Relaxed point defects in MnMoO4 (C2/m)

Each is one defect in a periodic cell, named by the atoms that it adds and removes. Nearby atoms may have rearranged, and its site needn't be the most stable one. Unless it was free, the lattice is the bulk crystal's, which may come from another functional.

One Mn vacancy (Mn15Mo16O64, net moment 3 μB), relaxed in r2SCAN+U:
95
Lattice="0 -9.5277 0 10.5314 0 -0.0143 -14.5822 0 13.7782" pbc="T T T"
O 1.449 -3.625 0.443
O 1.381 -6.248 0.639
O 5.978 -1.395 0.747
O 1.864 -9.298 0.844
O 6.158 -8.02 0.759
Mn 2.777 -4.91 0.854
O 6.896 -4.925 0.98
O 4.143 -3.477 1.177
O 4.125 -6.201 1.258
O -0.619 -7.946 1.387
O -0.263 -1.587 1.427
Mo 1.939 -0.026 2.627
Mo 7.217 -4.759 2.711
O 2.721 -1.547 2.945
O -2.519 -3.235 3.003
O 2.913 -8.259 3.248
O -2.342 -6.107 3.245
O 2.749 -4.785 3.178
O -2.443 -0.059 3.337
Mn -1.125 -7.83 3.41
Mn 4.205 -6.57 3.404
Mn 4.168 -3.035 3.4
Mn -1.083 -1.746 3.393
O 0.413 -9.523 3.639
O 5.67 -8.021 3.641
O 5.627 -4.765 3.638
O 0.181 -3.474 3.603
O 5.487 -1.428 3.584
O 0.388 -6.349 3.766
Mo 1.16 -4.824 4.106
Mo -4.096 -0.022 4.059
O 4.045 -6.213 5.53
O -1.21 -8.119 5.567
O 4.091 -3.292 5.576
O -1.142 -1.505 5.576
O 1.447 -4.682 5.842
O -3.901 -0.074 5.815
Mn -4.841 -4.759 5.92
Mn 0.435 -0.015 5.898
O -3.286 -6.181 6.145
O -3.205 -3.403 6.097
O 2.055 -1.375 6.098
O 1.974 -8.122 6.201
Mo -2.001 -7.137 6.846
Mo -7.275 -7.14 6.878
Mo -7.276 -2.366 6.901
Mo -2.007 -2.401 6.88
O -0.735 -6.141 7.508
O -6.014 -8.116 7.58
O -0.81 -3.391 7.677
O -6.07 -1.375 7.679
Mn -4.454 -9.523 7.813
Mn 0.834 -4.735 7.829
O -5.424 -4.649 7.963
O -0.183 -0.184 7.953
O -2.75 -8.093 8.186
O -8.016 -6.158 8.197
O -2.879 -1.496 8.186
O -8.119 -3.23 8.252
Mo 0.062 -9.483 9.674
Mo -5.223 -4.799 9.704
O -9.805 -7.893 9.927
O -4.41 -9.475 10.03
O -9.705 -4.794 10.033
O -4.552 -6.371 10.063
O -9.374 -1.19 10.246
Mn -2.981 -7.74 10.251
Mn -8.257 -6.505 10.3
O -1.811 -5.991 10.285
O -4.191 -3.503 10.252
Mn -3.008 -1.764 10.304
Mn -8.118 -2.857 10.4
O -7.024 -8.187 10.453
O -6.82 -4.667 10.621
O -1.534 -0.053 10.637
O -1.455 -3.158 10.69
Mo -11.293 -4.745 10.922
Mo -5.922 -9.389 11.091
O -6.655 -1.464 11.076
O -2.896 -8.08 12.349
O -8.416 -6.239 12.395
O -8.71 -3.237 12.426
O -3.307 -1.459 12.435
Mn -12.187 -9.453 12.738
O -5.412 -8.875 12.677
O -11.044 -5.064 12.653
O -10.578 -8.115 12.811
Mn -6.862 -4.798 12.853
O -5.112 -6.123 13.042
O -10.981 -1.376 12.978
O -5.365 -3.36 13.25
Mo -14.51 -7.256 13.728
Mo -9.469 -7.043 13.651
Mo -9.672 -2.385 13.683
Mo -14.458 -2.512 13.775
